Relaxed surfaces of CsYCdSe3 (Cmcm)

Miller indices refer to the conventional cell with roughly a = 4.2 Å, b = 15.8 Å, c = 11.1 Å. A slab's termination, or an adsorbate's site, needn't be the most stable one. Unless it was free, the lattice is the bulk crystal's, which may come from another functional.

A (010) slab (4 Cd, 4 Cs, 12 Se and 4 Y atoms), relaxed in r2SCAN+rVV10:
24
Lattice="4.247 0 0 0 11.0937 0 0 0 32.4231" pbc="T T F"
Cs 0 2.773 8.559
Se 2.124 0.55 10.344
Se 2.124 4.997 10.344
Se 0 8.32 11.24
Cd 2.124 2.773 11.714
Y 0 5.594 12.256
Y 0 11.047 12.256
Cd 2.124 8.32 12.833
Se 0 2.773 13.268
Se 2.124 6.055 14.143
Se 2.124 10.586 14.143
Cs 2.124 2.773 16.151
Cs 0 8.32 16.272
Se 0 0.508 18.28
Se 0 5.039 18.28
Se 2.124 8.32 19.155
Cd 0 2.773 19.59
Y 2.124 0.047 20.167
Y 2.124 5.5 20.167
Cd 0 8.32 20.709
Se 2.124 2.773 21.183
Se 0 6.097 22.079
Se 0 10.544 22.079
Cs 2.124 8.32 23.864

A (010) slab (4 Cd, 4 Cs, 12 Se and 4 Y atoms), relaxed in r2SCAN+rVV10:
24
Lattice="4.247 0 0 0 11.0937 0 0 0 31.9762" pbc="T T F"
Cs 0 8.32 8.587
Se 0 0.369 10.125
Se 0 5.178 10.125
Cd 0 2.773 11.058
Se 2.124 8.32 11.217
Y 2.124 0.025 12.056
Y 2.124 5.522 12.056
Se 2.124 2.773 12.805
Cd 0 8.32 12.864
Se 0 6.012 14
Se 0 10.628 14
Cs 0 2.773 15.768
Cs 2.124 8.32 16.208
Se 2.124 0.466 17.977
Se 2.124 5.081 17.977
Cd 2.124 2.773 19.112
Se 0 8.32 19.171
Y 0 5.572 19.92
Y 0 11.069 19.92
Se 0 2.773 20.759
Cd 2.124 8.32 20.918
Se 2.124 5.916 21.851
Se 2.124 10.725 21.851
Cs 2.124 2.773 23.389

A (010) slab (6 Cd, 6 Cs, 18 Se and 6 Y atoms), relaxed in r2SCAN+rVV10 with the first 14 atoms held:
36
Lattice="4.247 0 0 0 11.0937 0 0 0 40.3329" pbc="T T F"
Cs 2.124 2.773 16.1
Cs 0 8.32 16.323
Se 0 0.492 18.252
Se 0 5.055 18.252
Se 2.124 8.32 19.228
Cd 0 2.773 19.485
Y 2.124 0 20.166
Y 2.124 5.547 20.166
Cd 0 8.32 20.848
Se 2.124 2.773 21.104
Se 0 6.039 22.081
Se 0 10.602 22.081
Cs 0 2.773 24.01
Cs 2.124 8.32 24.233
Cs 0 2.773 8.559
Se 2.124 0.546 10.344
Se 2.124 5.001 10.344
Se 0 8.32 11.246
Cd 2.124 2.773 11.703
Y 0 5.597 12.258
Y 0 11.043 12.258
Cd 2.124 8.32 12.844
Se 0 2.773 13.257
Se 2.124 6.056 14.149
Se 2.124 10.585 14.149
Se 2.124 0.509 26.184
Se 2.124 5.038 26.184
Se 0 8.32 27.076
Cd 2.124 2.773 27.489
Y 0 0.05 28.074
Y 0 5.497 28.074
Cd 2.124 8.32 28.63
Se 0 2.773 29.087
Se 2.124 6.093 29.989
Se 2.124 10.548 29.989
Cs 0 8.32 31.774

A (010) slab (6 Cd, 6 Cs, 18 Se and 6 Y atoms), relaxed in r2SCAN+rVV10 with the first 14 atoms held:
36
Lattice="4.247 0 0 0 11.0937 0 0 0 39.886" pbc="T T F"
Cs 0 2.773 15.876
Cs 2.124 8.32 16.1
Se 2.124 0.492 18.028
Se 2.124 5.055 18.028
Se 0 8.32 19.005
Cd 2.124 2.773 19.261
Y 0 0 19.943
Y 0 5.547 19.943
Cd 2.124 8.32 20.625
Se 0 2.773 20.881
Se 2.124 6.039 21.858
Se 2.124 10.602 21.858
Cs 2.124 2.773 23.786
Cs 0 8.32 24.01
Cs 0 8.32 8.59
Se 0 0.378 10.132
Se 0 5.169 10.132
Cd 0 2.773 11.091
Se 2.124 8.32 11.218
Y 2.124 0.032 12.06
Y 2.124 5.514 12.06
Se 2.124 2.773 12.839
Cd 0 8.32 12.849
Se 0 6.012 13.997
Se 0 10.628 13.997
Se 0 0.465 25.889
Se 0 5.082 25.889
Cd 0 2.773 27.037
Se 2.124 8.32 27.047
Y 2.124 5.579 27.826
Y 2.124 11.061 27.826
Se 2.124 2.773 28.668
Cd 0 8.32 28.795
Se 0 5.924 29.754
Se 0 10.716 29.754
Cs 0 2.773 31.296
